Relaxed structures from a DFT study of these cases:
- (cyclopentadienyl)tris(dimethylamido)hafnium adsorbed on a full inhibitor layer of benzenethiol (bound by PhSH → C6H5S* + ½ H2; 5.4 per nm²) on bare Cu(111)
- the reaction [C6H5S]* + HfCp(NMe2)3 → NMe2* + [C6H5S]Hf(C5H5)(NMe2)2 (HfCp(NMe2)3 = (cyclopentadienyl)tris(dimethylamido)hafnium) at a full inhibitor layer of benzenethiol (bound by PhSH → C6H5S* + ½ H2; 5.4 per nm²) on bare Cu(111)
- the reaction HfCp(NMe2)3 → C11H22HfN3* + H* (by C-H scission; HfCp(NMe2)3 = (cyclopentadienyl)tris(dimethylamido)hafnium) at a full inhibitor layer of benzenethiol (bound by PhSH → C6H5S* + ½ H2; 5.4 per nm²) on bare Cu(111)
- (cyclopentadienyl)tris(dimethylamido)hafnium adsorbed on a full inhibitor layer of benzenethiol (bound by PhSH → C6H5S* + ½ H2; 5.4 per nm²), less one molecule per cell, on bare Cu(111)
- the reaction [C6H5S]* + HfCp(NMe2)3 → NMe2* + [C6H5S]Hf(C5H5)(NMe2)2 (HfCp(NMe2)3 = (cyclopentadienyl)tris(dimethylamido)hafnium) at a full inhibitor layer of benzenethiol (bound by PhSH → C6H5S* + ½ H2; 5.4 per nm²), less one molecule per cell, on bare Cu(111)
- the reaction HfCp(NMe2)3 → C11H22HfN3* + H* (by C-H scission; HfCp(NMe2)3 = (cyclopentadienyl)tris(dimethylamido)hafnium) at a full inhibitor layer of benzenethiol (bound by PhSH → C6H5S* + ½ H2; 5.4 per nm²), less one molecule per cell, on bare Cu(111)
- the reaction HfCp(NMe2)3 → Hf(C5H5)(NMe2)2* + NMe2* (HfCp(NMe2)3 = (cyclopentadienyl)tris(dimethylamido)hafnium) at a full inhibitor layer of benzenethiol (bound by PhSH → C6H5S* + ½ H2; 5.4 per nm²), less one molecule per cell, on bare Cu(111)

They can include metastable forms and reference structures, such as a clean host or a free molecule. Learned potentials proposed many of the starting structures, and made any amorphous part.

A slab (C42Cu108H35S7), relaxed in r2SCAN+rVV10 with the first 54 atoms held:
192
Lattice="13.0813 0 0 -6.5407 11.3288 0 0 0 27.5" pbc="T T F"
Cu 2.907 0 6
Cu 7.267 0 6
Cu 11.628 0 6
Cu 0.727 1.259 6
Cu 5.087 1.259 6
Cu 9.448 1.259 6
Cu -1.454 2.518 6
Cu 2.907 2.518 6
Cu 7.267 2.518 6
Cu 0.727 3.776 6
Cu 5.087 3.776 6
Cu 9.448 3.776 6
Cu -1.454 5.035 6
Cu 2.907 5.035 6
Cu 7.267 5.035 6
Cu -3.634 6.294 6
Cu 0.727 6.294 6
Cu 5.087 6.294 6
Cu -1.454 7.553 6
Cu 2.907 7.553 6
Cu 7.267 7.553 6
Cu -3.634 8.811 6
Cu 0.727 8.811 6
Cu 5.087 8.811 6
Cu -5.814 10.07 6
Cu -1.453 10.07 6
Cu 2.907 10.07 6
Cu 1.454 0 8.055
Cu 5.814 0 8.055
Cu 10.174 0 8.055
Cu -0.727 1.259 8.055
Cu 3.634 1.259 8.055
Cu 7.994 1.259 8.055
Cu 1.454 2.518 8.055
Cu 5.814 2.518 8.055
Cu 10.174 2.518 8.055
Cu -0.727 3.776 8.055
Cu 3.634 3.776 8.055
Cu 7.994 3.776 8.055
Cu -2.907 5.035 8.055
Cu 1.454 5.035 8.055
Cu 5.814 5.035 8.055
Cu -0.727 6.294 8.055
Cu 3.634 6.294 8.055
Cu 7.994 6.294 8.055
Cu -2.907 7.553 8.055
Cu 1.454 7.553 8.055
Cu 5.814 7.553 8.055
Cu -5.087 8.811 8.055
Cu -0.727 8.811 8.055
Cu 3.634 8.811 8.055
Cu -2.907 10.07 8.055
Cu 1.454 10.07 8.055
Cu 5.814 10.07 8.055
Cu 2.185 1.245 10.085
Cu 6.51 1.239 10.131
Cu 10.898 1.249 10.103
Cu -0.014 2.528 10.1
Cu 4.348 2.5 10.095
Cu 8.724 2.494 10.104
Cu 2.172 3.75 10.142
Cu 6.547 3.783 10.093
Cu 10.879 3.763 10.125
Cu -0.01 5.03 10.095
Cu 4.357 5.03 10.089
Cu 8.715 5.025 10.096
Cu -2.202 6.265 10.094
Cu 2.175 6.29 10.109
Cu 6.537 6.272 10.128
Cu 0.003 7.548 10.101
Cu 4.358 7.532 10.084
Cu -4.357 7.565 10.089
Cu -2.213 8.798 10.096
Cu 2.182 8.795 10.126
Cu 6.55 8.812 10.094
Cu -4.364 10.044 10.121
Cu -0.015 10.053 10.104
Cu 4.343 10.062 10.097
Cu -2.182 11.312 10.106
Cu 2.156 11.314 10.113
Cu 6.529 11.3 10.105
Cu 0.719 1.269 12.043
Cu -1.46 7.527 12.046
Cu 7.224 2.514 12.09
Cu -1.423 2.552 12.143
Cu 5.099 3.775 12.08
Cu 2.935 5.017 12.116
Cu 0.782 6.325 12.129
Cu -3.647 6.388 12.085
Cu 7.276 7.577 12.069
Cu 5.123 8.811 12.075
Cu -1.526 9.999 12.105
Cu 2.95 10.043 12.13
Cu -3.651 11.293 12.076
Cu 7.188 0.032 12.179
Cu 9.387 1.241 12.163
Cu 5.065 1.27 12.211
Cu 2.889 2.53 12.221
Cu 9.415 3.714 12.168
Cu 0.744 3.775 12.196
Cu -1.52 5.046 12.161
Cu 7.291 5.032 12.211
Cu 5.132 6.229 12.184
Cu 2.943 7.539 12.189
Cu 0.671 8.76 12.16
Cu 7.272 10.058 12.192
Cu 5.094 11.275 12.152
S 10.9 1.174 13.867
S -0.078 5.02 13.911
S 8.864 4.991 13.949
S 1.301 10.021 13.875
S 4.38 7.302 13.993
S 3.715 1.449 14.115
C -4.985 10.993 14.191
C -3.56 11.16 14.171
H 0.927 0.54 14.328
C -2.734 10.013 14.259
C -5.554 9.708 14.373
H -1.665 10.158 14.399
H 6.923 2.825 14.46
H -2.661 7.845 14.451
C -4.708 8.573 14.541
C -3.304 8.722 14.479
H 7.928 7.585 14.632
H 6.478 9.625 14.629
H 4.645 4.534 14.9
H 1.072 2.588 14.967
H -0.135 7.805 15.132
H 4.39 9.922 15.21
C 3.576 6.361 15.279
C 7.123 3.352 15.392
C 7.997 4.438 15.411
C 0.476 9.848 15.444
C 10.483 0.677 15.525
C -0.273 4.177 15.465
C 3.921 5.036 15.534
C 0.421 3 15.73
C -0.146 8.653 15.811
H 2.403 8.053 15.885
C 4.095 10.679 15.929
H 7.554 0.513 16.025
H 9.942 2.677 16.1
C 2.659 7.022 16.094
H -1.618 5.672 16.218
C 0.501 10.933 16.316
C 10.048 1.649 16.423
C -1.072 4.763 16.446
Cu -3.874 8.868 16.429
H 5.808 2.118 16.532
C 6.503 2.948 16.566
C 3.357 4.385 16.624
C 8.257 5.103 16.61
H 8.929 5.957 16.628
H 3.623 3.352 16.82
C 0.312 2.405 16.98
H 6.578 8.212 17.04
C -0.763 8.568 17.054
H 0.846 1.483 17.187
C 2.1 6.358 17.179
C 3.838 10.337 17.25
H -1.247 7.646 17.355
C 2.458 5.044 17.454
H 3.969 9.311 17.572
C -0.111 10.829 17.557
C 9.782 1.289 17.738
C -1.156 4.174 17.701
H 4.641 6.861 17.723
C 6.762 3.605 17.763
C 7.643 4.68 17.783
H 1.389 6.878 17.811
C -0.748 9.651 17.93
C -0.467 2.996 17.97
C 6.521 7.825 18.053
H 6.464 0.344 18.237
C 3.415 11.305 18.157
H 2.019 4.526 18.297
H 9.446 2.05 18.433
C 5.422 7.072 18.441
H -1.777 4.631 18.463
S -4.072 9.005 18.535
H 6.266 3.297 18.676
H 7.833 5.216 18.705
H -0.548 2.527 18.942
C 7.564 8.079 18.949
H -1.241 9.57 18.89
H 3.217 11.028 19.186
C 5.323 6.577 19.736
H 4.461 5.99 20.03
C 7.456 7.579 20.255
C 6.346 6.84 20.641
H 8.256 7.772 20.96
H 6.287 6.463 21.656

A slab (C53Cu108H58HfN3S7), relaxed in r2SCAN+rVV10 with the first 54 atoms held:
230
Lattice="13.0813 0 0 -6.5407 11.3288 0 0 0 32.5" pbc="T T F"
Cu 2.907 0 6
Cu 7.267 0 6
Cu 11.628 0 6
Cu 0.727 1.259 6
Cu 5.087 1.259 6
Cu 9.448 1.259 6
Cu -1.454 2.518 6
Cu 2.907 2.518 6
Cu 7.267 2.518 6
Cu 0.727 3.776 6
Cu 5.087 3.776 6
Cu 9.448 3.776 6
Cu -1.454 5.035 6
Cu 2.907 5.035 6
Cu 7.267 5.035 6
Cu -3.634 6.294 6
Cu 0.727 6.294 6
Cu 5.087 6.294 6
Cu -1.454 7.553 6
Cu 2.907 7.553 6
Cu 7.267 7.553 6
Cu -3.634 8.811 6
Cu 0.727 8.811 6
Cu 5.087 8.811 6
Cu -5.814 10.07 6
Cu -1.453 10.07 6
Cu 2.907 10.07 6
Cu 1.454 0 8.056
Cu 5.814 0 8.056
Cu 10.174 0 8.056
Cu -0.727 1.259 8.056
Cu 3.634 1.259 8.056
Cu 7.994 1.259 8.056
Cu 1.454 2.518 8.056
Cu 5.814 2.518 8.056
Cu 10.174 2.518 8.056
Cu -0.727 3.776 8.056
Cu 3.634 3.776 8.056
Cu 7.994 3.776 8.056
Cu -2.907 5.035 8.056
Cu 1.454 5.035 8.056
Cu 5.814 5.035 8.056
Cu -0.727 6.294 8.056
Cu 3.634 6.294 8.056
Cu 7.994 6.294 8.056
Cu -2.907 7.553 8.056
Cu 1.454 7.553 8.056
Cu 5.814 7.553 8.056
Cu -5.087 8.811 8.056
Cu -0.727 8.811 8.056
Cu 3.634 8.811 8.056
Cu -2.907 10.07 8.056
Cu 1.454 10.07 8.056
Cu 5.814 10.07 8.056
Cu 2.182 1.237 10.072
Cu 10.889 1.257 10.101
Cu -0.006 2.517 10.081
Cu 4.353 2.498 10.092
Cu 8.718 2.501 10.119
Cu 2.181 3.753 10.124
Cu 6.549 3.769 10.099
Cu 10.895 3.763 10.131
Cu 0.002 5.023 10.096
Cu 4.365 5.041 10.088
Cu 8.701 5.014 10.1
Cu -2.189 6.265 10.089
Cu 2.16 6.293 10.117
Cu 6.525 6.294 10.138
Cu 4.336 7.54 10.093
Cu -4.358 7.559 10.093
Cu -0.01 7.556 10.126
Cu -2.215 8.791 10.085
Cu 2.177 8.793 10.133
Cu 6.551 8.806 10.084
Cu -4.36 10.034 10.106
Cu -0.018 10.051 10.103
Cu 4.339 10.073 10.107
Cu -2.179 11.305 10.087
Cu 2.156 11.31 10.124
Cu 6.528 11.294 10.106
Cu 6.521 1.254 10.154
Cu 0.724 1.241 12.042
Cu 9.401 1.213 12.149
Cu -1.384 2.543 12.147
Cu 5.064 3.773 12.065
Cu 2.919 5.009 12.109
Cu 0.734 6.336 12.148
Cu 9.432 6.307 12.062
Cu -1.504 7.537 12.08
Cu 7.306 7.594 12.105
Cu 5.134 8.82 12.058
Cu -1.532 9.986 12.093
Cu -3.663 11.279 12.051
Cu 7.181 0 12.169
Cu 5.056 1.244 12.196
Cu 2.887 2.493 12.19
Cu 7.213 2.472 12.173
Cu 0.779 3.723 12.154
Cu 9.496 3.768 12.157
Cu -1.492 5.066 12.175
Cu 7.223 5.118 12.159
Cu 5.089 6.285 12.194
Cu 2.898 7.521 12.216
Cu 0.678 8.784 12.184
Cu -5.791 10.049 12.174
Cu 2.972 10.016 12.164
Cu 5.099 11.319 12.164
S 7.933 3.794 13.836
S 10.929 1.284 13.919
S -0.016 4.936 13.873
S 1.467 10.02 13.918
S 3.625 1.254 14.043
S 4.22 7.114 14.085
C -3.432 10.872 14.113
C -2.446 9.846 14.171
C -4.81 10.507 14.208
C -2.834 8.504 14.339
C -5.173 9.142 14.335
C -4.18 8.145 14.387
H -1.411 10.136 14.357
H -5.538 11.282 14.434
H 4.867 4.253 14.496
H -2.076 7.751 14.532
H 8.62 7.119 14.601
H 6.891 8.888 14.602
H 4.899 9.813 14.551
H -0.056 7.717 14.855
H -2.571 5.246 15.232
C 11.273 0.429 15.442
H 8.115 1.372 15.387
C 4.37 4.638 15.385
C 3.915 5.956 15.407
C -0.542 4.592 15.532
C 1.18 9.329 15.537
C 4.941 10.381 15.475
C 7.773 3.487 15.575
C 0.349 8.224 15.724
C -1.837 4.9 15.954
H 7.346 5.546 16.033
C 7.927 2.192 16.072
H 1.4 3.857 16.093
H 4.878 0.555 16.154
C 0.4 4.098 16.435
C 7.502 4.551 16.435
H 2.473 1.161 16.468
H 4.627 2.824 16.489
C 4.241 3.836 16.512
H 2.459 10.771 16.493
C 11.27 1.164 16.63
H 11.094 2.232 16.601
C 3.301 6.453 16.561
H 2.939 7.473 16.577
C 1.788 9.934 16.64
H 5.288 8.662 16.691
C 5.148 9.739 16.687
C 0.086 7.761 17.007
H -0.568 6.909 17.147
C 4.822 0.125 17.166
H -0.966 10.664 17.227
C -2.166 4.764 17.298
C 2.512 0.656 17.446
C 7.839 1.979 17.442
N -3.037 10.938 17.456
H 9.917 5.018 17.631
H 1.514 0.262 17.651
C 3.652 4.338 17.666
C 3.17 5.643 17.68
C 11.471 0.512 17.839
H 7.962 0.976 17.832
C 0.051 3.951 17.771
C 7.411 4.319 17.799
H 5.12 0.935 17.856
C 1.544 9.444 17.917
C 5.137 10.463 17.875
C 0.679 8.37 18.107
H 2.729 1.453 18.185
C -1.223 4.298 18.21
C 7.59 3.039 18.308
H 7.429 8.411 18.373
H 0.789 3.571 18.469
H 3.568 3.71 18.547
H 7.195 5.143 18.464
Cu -3.143 9.501 18.524
H 2.679 6.041 18.562
H 5.131 7.542 18.688
H 11.463 1.088 18.758
H 2.038 9.91 18.764
H 5.267 9.958 18.825
C 7.222 7.681 19.149
H 0.48 7.991 19.104
H -1.488 4.203 19.257
C 5.932 7.197 19.332
H 7.53 2.869 19.377
H -0.211 11.239 19.413
H -5.783 10.527 19.624
S -3.154 7.836 19.836
H 5.198 2.088 19.865
C 8.264 7.221 19.961
H 1.98 1.466 20.306
C 5.664 6.247 20.312
H 4.658 5.867 20.438
C -0.468 10.958 20.439
H -0.574 9.862 20.451
C -5.405 10.767 20.605
N 4.848 0.276 20.889
C 4.974 1.712 20.873
C 7.998 6.243 20.924
C 1.768 0.644 20.972
C 6.705 5.766 21.099
H 0.382 11.197 21.095
H 4.056 2.187 21.217
Hf -3.035 10.146 21.228
H 5.794 2.044 21.529
H 8.809 5.86 21.532
H 7.207 8.936 21.791
C -5.455 9.931 21.752
H 6.514 5.008 21.851
C 2.129 0.553 22.339
H -3.537 7.715 22.813
N -2.055 9.209 22.756
C -4.85 10.624 22.825
H 2.647 1.305 22.915
H -0.541 10.61 23.13
H -1.933 7.173 23.311
C -2.634 8.021 23.346
C -0.945 9.689 23.549
H -0.135 8.946 23.596
H -4.72 10.253 23.83
H -2.906 8.181 24.401
H -1.249 9.896 24.587

A slab (C38Cu108H36NS6), relaxed in r2SCAN+rVV10 with the first 54 atoms held:
189
Lattice="13.0813 0 0 -6.5407 11.3288 0 0 0 32.5" pbc="T T F"
Cu 2.907 0 6
Cu 7.267 0 6
Cu 11.628 0 6
Cu 0.727 1.259 6
Cu 5.087 1.259 6
Cu 9.448 1.259 6
Cu -1.454 2.518 6
Cu 2.907 2.518 6
Cu 7.267 2.518 6
Cu 0.727 3.776 6
Cu 5.087 3.776 6
Cu 9.448 3.776 6
Cu -1.454 5.035 6
Cu 2.907 5.035 6
Cu 7.267 5.035 6
Cu -3.634 6.294 6
Cu 0.727 6.294 6
Cu 5.087 6.294 6
Cu -1.454 7.553 6
Cu 2.907 7.553 6
Cu 7.267 7.553 6
Cu -3.634 8.811 6
Cu 0.727 8.811 6
Cu 5.087 8.811 6
Cu -5.814 10.07 6
Cu -1.453 10.07 6
Cu 2.907 10.07 6
Cu 1.454 0 8.056
Cu 5.814 0 8.056
Cu 10.174 0 8.056
Cu -0.727 1.259 8.056
Cu 3.634 1.259 8.056
Cu 7.994 1.259 8.056
Cu 1.454 2.518 8.056
Cu 5.814 2.518 8.056
Cu 10.174 2.518 8.056
Cu -0.727 3.776 8.056
Cu 3.634 3.776 8.056
Cu 7.994 3.776 8.056
Cu -2.907 5.035 8.056
Cu 1.454 5.035 8.056
Cu 5.814 5.035 8.056
Cu -0.727 6.294 8.056
Cu 3.634 6.294 8.056
Cu 7.994 6.294 8.056
Cu -2.907 7.553 8.056
Cu 1.454 7.553 8.056
Cu 5.814 7.553 8.056
Cu -5.087 8.811 8.056
Cu -0.727 8.811 8.056
Cu 3.634 8.811 8.056
Cu -2.907 10.07 8.056
Cu 1.454 10.07 8.056
Cu 5.814 10.07 8.056
Cu 2.193 1.233 10.092
Cu 6.513 1.247 10.142
Cu 10.892 1.253 10.095
Cu -0.02 2.517 10.102
Cu 4.35 2.501 10.095
Cu 8.715 2.498 10.14
Cu 2.178 3.746 10.129
Cu 6.542 3.764 10.089
Cu 10.894 3.768 10.127
Cu 0.005 5.017 10.094
Cu 4.363 5.041 10.094
Cu 8.703 5.017 10.078
Cu -2.19 6.27 10.089
Cu 2.16 6.296 10.118
Cu 6.521 6.276 10.13
Cu -0.017 7.545 10.114
Cu 4.347 7.545 10.102
Cu -4.359 7.562 10.088
Cu -2.21 8.79 10.091
Cu 2.178 8.795 10.127
Cu 6.545 8.809 10.076
Cu -4.35 10.037 10.111
Cu -0.015 10.052 10.099
Cu 4.346 10.071 10.106
Cu -2.186 11.305 10.108
Cu 2.166 11.319 10.112
Cu 6.537 11.314 10.087
Cu 7.212 0.023 12.147
Cu 0.723 1.242 12.063
Cu 5.066 3.779 12.076
Cu 9.463 3.82 12.148
Cu 2.914 4.999 12.101
Cu 9.424 6.316 12.051
Cu -1.521 7.542 12.098
Cu 7.277 7.573 12.06
Cu 0.668 8.74 12.141
Cu 5.154 8.842 12.1
Cu -1.51 9.997 12.1
Cu -5.803 10.069 12.123
Cu 3.016 10.052 12.135
Cu -3.678 11.257 12.114
Cu 11.667 0.011 12.151
Cu 9.461 1.211 12.169
Cu 5.046 1.257 12.195
Cu -1.417 2.527 12.175
Cu 2.884 2.486 12.22
Cu 7.199 2.467 12.152
Cu 0.755 3.713 12.158
Cu -1.48 5.063 12.161
Cu 7.249 5.087 12.152
Cu 0.74 6.321 12.153
Cu 5.086 6.272 12.217
Cu 2.909 7.529 12.195
S 1.468 10.025 13.784
S 7.815 3.777 13.879
S -0.016 5.077 13.888
S 4.261 7.316 14.046
S 3.703 1.35 14.123
S 10.695 1.77 14.051
C -2.076 10.03 14.181
C -3.196 10.933 14.153
C -2.276 8.641 14.308
C -4.509 10.41 14.264
H -3.734 7.026 14.432
C -3.589 8.105 14.424
H -1.101 10.453 14.398
H -1.425 7.989 14.486
C -4.694 8.998 14.5
H -5.326 11.089 14.48
H 4.047 4.414 14.586
H 7.369 8.622 14.559
H 7.185 6.431 14.839
H -2.782 4.833 14.872
H 4.21 10.276 14.893
C 11.773 0.833 15.119
C 4.987 10.819 15.42
H -0.093 2.559 15.538
C 7.306 4.388 15.468
C 3.799 4.962 15.492
C -0.763 5.251 15.495
C 3.778 6.356 15.471
C 1.267 10.111 15.546
H 8.703 0.732 15.679
C -2.13 5.072 15.706
C 7.125 5.752 15.682
H 0.394 8.148 15.701
C -0.292 1.523 15.788
C 0.683 9.047 16.234
C 1.695 11.251 16.229
H 7.267 2.422 16.335
Cu -3.805 8.653 16.319
H 1.148 5.645 16.385
C 5.731 10.192 16.412
C 7.155 3.483 16.519
C 0.09 5.516 16.566
C 3.465 7.061 16.636
H 3.426 8.144 16.616
H 5.528 9.151 16.639
H 3.558 3.197 16.671
C 3.529 4.281 16.672
C 0.439 0.884 16.781
C -2.637 5.174 16.997
C 6.831 6.214 16.958
H 6.692 7.278 17.123
C 6.717 10.885 17.108
H 9.384 5.035 17.166
H 1.22 1.431 17.3
C 0.498 9.142 17.607
H -2.531 10.814 17.598
C 1.527 11.32 17.605
C 6.849 3.956 17.788
C 3.245 4.982 17.84
C 3.207 6.372 17.815
C -0.427 5.601 17.851
H -5.786 10.384 17.875
C 6.699 5.32 18.016
N -3.492 9.003 18.048
H 8.415 0.87 18.138
C -1.791 5.434 18.07
H 0.018 8.323 18.13
C 0.92 10.274 18.296
C -2.917 10.258 18.456
H 6.721 3.251 18.602
H 0.246 5.793 18.679
H 2.972 6.932 18.714
H 3.048 4.448 18.762
H 8.749 7.263 18.85
H 6.457 5.685 19.006
H -3.651 10.902 18.975
H -2.195 5.503 19.073
C -3.944 8.23 19.171
H -2.082 10.109 19.16
H 0.78 10.341 19.368
H -4.739 8.747 19.741
H -3.123 8.046 19.885

A molecule (C15H22HfN2S), relaxed in r2SCAN+rVV10:
41
C15H22HfN2S
S -0.933 -2.113 -0.343
C 0.812 -2.334 -0.591
C 1.307 -2.548 -1.881
C 2.669 -2.727 -2.09
C 3.556 -2.698 -1.02
C 3.067 -2.5 0.267
C 1.706 -2.324 0.483
H 0.616 -2.563 -2.715
H 3.037 -2.888 -3.096
H 4.617 -2.835 -1.186
H 3.747 -2.485 1.11
H 1.326 -2.171 1.485
Hf -1.1 0.311 0.187
C -2.992 1.91 0.344
C -3.393 0.998 -0.663
C -3.557 -0.268 -0.064
C -3.274 -0.139 1.319
C -2.932 1.208 1.574
H -2.774 2.959 0.206
H -3.513 1.22 -1.712
H -3.83 -1.181 -0.57
H -3.298 -0.939 2.043
H -2.655 1.626 2.53
C 0.036 -0.103 2.957
N 0.214 0.611 1.709
C 1.276 1.586 1.812
H -0.73 -0.877 2.862
H 0.965 -0.603 3.266
H -0.258 0.57 3.778
H 2.244 1.101 2.007
H 1.364 2.161 0.89
H 1.097 2.294 2.635
C 1.025 0.992 -1.588
N -0.336 1.431 -1.304
C -0.748 2.464 -2.223
H 1.734 1.828 -1.521
H 1.358 0.229 -0.874
H 1.109 0.55 -2.589
H -0.734 2.106 -3.263
H -0.073 3.33 -2.172
H -1.755 2.809 -1.998
